Relaxed crystal structures

CsBr (Pm-3m), relaxed in PBE:
{"group": "Pm-3m", "cell": {"a": 4.39}, "sites": [["Cs", "1a", 0, 0, 0], ["Br", "1b", 0.5, 0.5, 0.5]]}

Cs2ThBr6 (Fm-3m), relaxed in PBE:
{"group": "Fm-3m", "cell": {"a": 11.582}, "sites": [["Cs", "8c", 0.25, 0.25, 0.25], ["Th", "4a", 0, 0, 0], ["Br", "24e", 0.2458, 0, 0]]}

CsYbBr3 (P4/mbm), relaxed in PBE:
{"group": "P4/mbm", "cell": {"a": 8.113, "c": 5.828}, "sites": [["Yb", "2a", 0, 0, 0], ["Cs", "2c", 0, 0.5, 0.5], ["Br", "2b", 0, 0, 0.5], ["Br", "4g", 0.2114, 0.7114, 0]]}

Cs4IBr3 (Pm-3m), relaxed in PBE:
{"group": "Pm-3m", "cell": {"a": 7.528}, "sites": [["I", "1a", 0, 0, 0], ["Br", "3c", 0, 0.5, 0.5], ["Cs", "3d", 0.5, 0, 0], ["Cs", "1b", 0.5, 0.5, 0.5]]}

CsRa2Br5 (I4/mcm), relaxed in PBE:
{"group": "I4/mcm", "cell": {"a": 9.303, "c": 15.665}, "sites": [["Cs", "4a", 0, 0, 0.25], ["Ra", "8h", 0.1584, 0.6584, 0], ["Br", "4c", 0, 0, 0], ["Br", "16l", 0.1455, 0.6455, 0.3705]]}

RaBr2 (Pnma), relaxed in PBE:
{"group": "Pnma", "cell": {"a": 8.552, "b": 5.174, "c": 10.286}, "sites": [["Ra", "4c", 0.2458, 0.25, 0.1123], ["Br", "4c", 0.1418, 0.25, 0.4265], ["Br", "4c", 0.0232, 0.25, 0.8335]]}

Cs3AcBr6 (P21/c), relaxed in PBE:
{"group": "P2_1/n", "cell": {"a": 8.701, "b": 9.194, "c": 12.414, "beta": 90.78}, "sites": [["Ac", "2a", 0, 0, 0], ["Cs", "2d", 0, 0, 0.5], ["Cs", "4e", 0.5277, 0.9305, 0.2455], ["Br", "4e", 0.1286, 0.0578, 0.2258], ["Br", "4e", 0.7212, 0.1815, 0.0585], ["Br", "4e", 0.1711, 0.2708, 0.9231]]}

Cs3Ac2Br9 (P321), relaxed in PBE:
{"group": "P321", "cell": {"a": 8.541, "c": 10.914}, "sites": [["Cs", "1a", 0, 0, 0], ["Cs", "2d", "1/3", "2/3", 0.6012], ["Ac", "2d", "1/3", "2/3", 0.1684], ["Br", "3e", 0.4284, 0, 0], ["Br", "6g", 0.0948, 0.7506, 0.3159]]}

Cs2AcBr5 (Cmcm), relaxed in PBE:
{"group": "Cmcm", "cell": {"a": 15.763, "b": 9.292, "c": 9.902}, "sites": [["Ac", "4c", 0, 0.0889, 0.25], ["Cs", "8e", 0.3396, 0, 0], ["Br", "4c", 0, 0.4222, 0.25], ["Br", "8g", 0.1911, 0.1456, 0.25], ["Br", "8f", 0, 0.8157, 0.0594]]}
